Relaxed crystal structures

Ba3Ru2P4 (I4/mmm), relaxed in r2SCAN:
{"group": "I4/mmm", "cell": {"a": 4.021, "c": 31.658}, "sites": [["Ba", "2a", 0, 0, 0], ["Ba", "4e", 0, 0, 0.114], ["Ru", "4d", 0, 0.5, 0.25], ["P", "4e", 0, 0, 0.2157], ["P", "4e", 0, 0, 0.4344]]}

Ba3Ru2P4 (Immm), relaxed in r2SCAN:
{"group": "Immm", "cell": {"a": 4.208, "b": 4.176, "c": 25.713}, "sites": [["Ba", "2b", 0, 0.5, 0.5], ["Ba", "4i", 0, 0, 0.1402], ["Ru", "4j", 0.5, 0, 0.2499], ["P", "4i", 0, 0, 0.2924], ["P", "4j", 0.5, 0, 0.4571]]}

Ba3Ru2P4 (Pnma), relaxed in r2SCAN:
{"group": "Pnma", "cell": {"a": 7.181, "b": 11.311, "c": 11.409}, "sites": [["Ba", "4c", 0.6071, 0.25, 0.224], ["Ba", "8d", 0.5744, 0.0748, 0.8618], ["Ru", "8d", 0.0528, 0.1215, 0.9769], ["P", "4c", 0.2972, 0.25, 0.0296], ["P", "4c", 0.9193, 0.25, 0.8502], ["P", "8d", 0.8446, 0.0469, 0.1106]]}

Ba3Ru2P4 (C2/m), relaxed in r2SCAN:
{"group": "C2/m", "cell": {"a": 15.6, "b": 4.199, "c": 8.485, "beta": 119.56}, "sites": [["Ba", "2c", 0, 0, 0.5], ["Ba", "4i", 0.6539, 0, 0.2163], ["Ru", "4i", 0.8212, 0, 0.0693], ["P", "4i", 0.3235, 0, 0.2013], ["P", "4i", 0.98, 0, 0.1079]]}

Ba3Ru2P4 (P41212), relaxed in r2SCAN:
{"group": "P4_12_12", "cell": {"a": 6.92, "c": 20.287}, "sites": [["Ba", "4a", 0.5728, 0.5728, 0], ["Ba", "8b", 0.6957, 0.6136, 0.3216], ["P", "8b", 0.1699, 0.3292, 0.0368], ["Ru", "8b", 0.208, 0.396, 0.3449], ["P", "8b", 0.2154, 0.4634, 0.6492]]}

Ba3Ni2P4 (P41212), no spin, relaxed in r2SCAN:
{"group": "P4_12_12", "cell": {"a": 6.47, "c": 19.501}, "sites": [["Ba", "4a", 0.6213, 0.6213, 0], ["Ba", "8b", 0.5654, 0.6461, 0.3301], ["P", "8b", 0.124, 0.4795, 0.0248], ["Ni", "8b", 0.126, 0.3728, 0.3437], ["P", "8b", 0.1668, 0.3986, 0.6781]]}

Ba3Ru2P4 (C2/c), relaxed in r2SCAN:
{"group": "C2/c", "cell": {"a": 8.163, "b": 8.12, "c": 28.807, "beta": 98.25}, "sites": [["Ba", "4e", 0, 0.8947, 0.25], ["Ba", "4e", 0, 0.3956, 0.25], ["Ba", "8f", 0.0775, 0.1252, 0.3949], ["Ba", "8f", 0.0672, 0.6248, 0.3964], ["Ru", "8f", 0.3746, 0.1249, 0.5], ["Ru", "8f", 0.3755, 0.6249, 0.5003], ["P", "8f", 0.2762, 0.1401, 0.3027], ["P", "8f", 0.2947, 0.3796, 0.3392], ["P", "8f", 0.3558, 0.3755, 0.4626], ["P", "8f", 0.3547, 0.8741, 0.4594]]}

Ba3Ru2P4 (Aem2), relaxed in r2SCAN:
{"group": "Aem2", "cell": {"a": 56.949, "b": 8.136, "c": 8.142}, "sites": [["Ba", "4a", 0, 0, 0.0102], ["Ba", "8d", 0.0716, 0, 0.2318], ["Ba", "8d", 0.1433, 0, 0.0102], ["Ba", "8d", 0.215, 0.0011, 0.2311], ["Ba", "8d", 0.2878, 0.0053, 0.0005], ["Ba", "4c", 0.3931, 0.25, 0.2499], ["Ba", "4c", 0.3936, 0.25, 0.7502], ["Ba", "4b", 0.5, 0, 0], ["Ru", "4c", 0.3401, 0.25, 0.0001], ["Ru", "4c", 0.3403, 0.25, 0.5002], ["Ru", "8d", 0.3402, -0.0002, 0.2501], ["Ru", "4c", 0.4468, 0.25, -0.0001], ["Ru", "4c", 0.4468, 0.25, 0.5001], ["Ru", "8d", 0.4468, -0.0001, 0.25], ["P", "4c", 0.0255, 0.25, 0.2563], ["P", "4c", 0.0462, 0.25, 0.4858], ["P", "4c", 0.0971, 0.25, 0.9857], ["P", "4c", 0.1178, 0.25, 0.7562], ["P", "4c", 0.1687, 0.25, 0.2563], ["P", "4c", 0.1895, 0.25, 0.4855], ["P", "4c", 0.2414, 0.25, 0.9859], ["P", "4c", 0.2594, 0.25, 0.7465], ["P", "4c", 0.3214, 0.25, 0.7494], ["P", "4c", 0.3199, 0.25, 0.2511], ["P", "8d", 0.3598, 0.0003, 0.0001], ["P", "8d", 0.4272, 0, 0], ["P", "4c", 0.4663, 0.25, 0.25], ["P", "4c", 0.4663, 0.25, 0.75]]}

Ba3Ru2P4 (C2/c), relaxed in r2SCAN:
{"group": "C2/c", "cell": {"a": 13.66, "b": 10.391, "c": 6.641, "beta": 97.2}, "sites": [["Ba", "8f", 0.1271, 0.135, 0.5609], ["Ba", "4e", 0, 0.4066, 0.25], ["Ru", "8f", 0.2881, 0.126, 0.0662], ["P", "8f", 0.1247, 0.194, 0.0333], ["P", "8f", 0.319, 0.0499, 0.3837]]}

Ba3Ru2P4 (Fdd2), relaxed in r2SCAN:
{"group": "Fdd2", "cell": {"a": 14.001, "b": 20.715, "c": 6.607}, "sites": [["Ba", "8a", 0, 0, 0], ["Ba", "16b", 0.0038, 0.3225, 0.0859], ["Ru", "16b", 0.0973, 0.3335, 0.551], ["P", "16b", 0.0711, 0.0223, 0.5245], ["P", "16b", 0.0538, 0.6455, 0.627]]}

Ba3Ru2P4 (P21), relaxed in r2SCAN:
{"group": "P2_1", "cell": {"a": 5.756, "b": 5.759, "c": 14.261, "beta": 91.1}, "sites": [["Ba", "2a", 0.7605, 0, -0.0001], ["Ba", "2a", -0.0151, 0.2298, 0.2898], ["Ba", "2a", 0.4953, 0.7196, 0.2924], ["Ru", "2a", 0.7502, 0.4749, 0.4991], ["Ru", "2a", 0.7502, 0.9753, 0.5001], ["P", "2a", 0.7452, 0.4896, 0.1056], ["P", "2a", 0.988, 0.7283, 0.1781], ["P", "2a", -0.0027, 0.7265, 0.4251], ["P", "2a", 0.4948, 0.2237, 0.4188]]}

Ba3Ru2P4 (P-1), relaxed in r2SCAN:
{"group": "P-1", "cell": {"a": 5.759, "b": 5.753, "c": 14.526, "alpha": 91.12, "beta": 79.73, "gamma": 90.28}, "sites": [["Ba", "2i", 0.7392, 0.7607, 0], ["Ba", "2i", 0.85, 0.9846, 0.29], ["Ba", "2i", 0.3375, 0.4953, 0.2929], ["Ru", "2i", -0.0004, 0.7502, 0.4998], ["Ru", "2i", 0.4999, 0.2498, 0.5006], ["P", "2i", 0.1884, 0.7406, 0.1076], ["P", "2i", 0.3984, 0.9875, 0.1781], ["P", "2i", 0.284, 0.9974, 0.4252], ["P", "2i", 0.7858, 0.495, 0.419]]}

Ba3Ru2P4 (P21), relaxed in r2SCAN:
{"group": "P2_1", "cell": {"a": 5.755, "b": 5.756, "c": 57.044, "beta": 89.78}, "sites": [["Ba", "2a", 0.7648, 0.0151, -0.0001], ["Ba", "2a", 0.9572, 0.2398, 0.0717], ["Ba", "2a", 0.4572, 0.7101, 0.0718], ["Ba", "2a", 0.7297, 0.4344, 0.1434], ["Ba", "2a", 0.2592, 0.9348, 0.1436], ["Ba", "2a", 0.534, 0.209, 0.2151], ["Ba", "2a", 0.0318, 0.7356, 0.2153], ["Ba", "2a", 0.7625, 0.0059, 0.2881], ["Ba", "2a", 0.2523, 0.495, 0.288], ["Ba", "2a", 0.2538, 0.0003, 0.3938], ["Ba", "2a", 0.7541, 0.5, 0.3932], ["Ba", "2a", 0.75, 0.0001, 0.5], ["Ru", "2a", 0.006, 0.2501, 0.3402], ["Ru", "2a", 0.5056, 0.25, 0.3403], ["Ru", "2a", 0.0061, 0.7504, 0.3403], ["Ru", "2a", 0.5057, 0.7503, 0.3404], ["Ru", "2a", 0.0021, 0.2501, 0.4468], ["Ru", "2a", 0.5019, 0.25, 0.4468], ["Ru", "2a", 0.0021, 0.7501, 0.4468], ["Ru", "2a", 0.5019, 0.7502, 0.4468], ["P", "2a", 0.7358, 0.5076, 0.0256], ["P", "2a", 0.9657, 0.7383, 0.0461], ["P", "2a", 0.4637, 0.2116, 0.0974], ["P", "2a", 0.2323, 0.4423, 0.1178], ["P", "2a", 0.7573, 0.9414, 0.1691], ["P", "2a", 0.5241, 0.712, 0.1895], ["P", "2a", 0.0236, 0.2363, 0.2416], ["P", "2a", 0.2607, 0.996, 0.2598], ["P", "2a", 0.2573, -0.0006, 0.3215], ["P", "2a", 0.7557, 0.5011, 0.3201], ["P", "2a", 0.7555, 0.0005, 0.3599], ["P", "2a", 0.2548, 0.4998, 0.3599], ["P", "2a", 0.7527, 0.0001, 0.4273], ["P", "2a", 0.2528, 0.5001, 0.4273], ["P", "2a", 0.2513, 0.0001, 0.4664], ["P", "2a", 0.7512, 0.5001, 0.4663]]}

Ba3Ru2P4 (C2/c), relaxed in r2SCAN:
{"group": "C2/c", "cell": {"a": 57.679, "b": 8.121, "c": 8.06, "beta": 97.53}, "sites": [["Ba", "4e", 0, 0.2497, 0.25], ["Ba", "4e", 0, 0.7501, 0.25], ["Ba", "8f", 0.1057, 0.0062, 0.0928], ["Ba", "8f", 0.1062, 0.4938, 0.106], ["Ba", "8f", 0.1759, 0.0534, 0.8679], ["Ba", "8f", 0.18, 0.4432, 0.4938], ["Ba", "8f", 0.2335, 0.2448, 0.2345], ["Ru", "8f", 0.0534, 0.2501, 0.0501], ["Ru", "8f", 0.0532, 0.2501, 0.5499], ["Ru", "8f", 0.0535, 0.5002, 0.8002], ["Ru", "8f", 0.0535, -0.0002, 0.8001], ["P", "8f", 0.0338, 0.0004, 0.0316], ["P", "8f", 0.0337, 0.5003, 0.5317], ["P", "8f", 0.0725, 0.2504, 0.3187], ["P", "8f", 0.0738, 0.2503, 0.8183], ["P", "8f", 0.135, 0.2251, 0.3832], ["P", "8f", 0.1529, 0.2641, 0.1599], ["P", "8f", 0.2141, 0.3368, 0.8176], ["P", "8f", 0.2143, 0.1434, 0.6175]]}
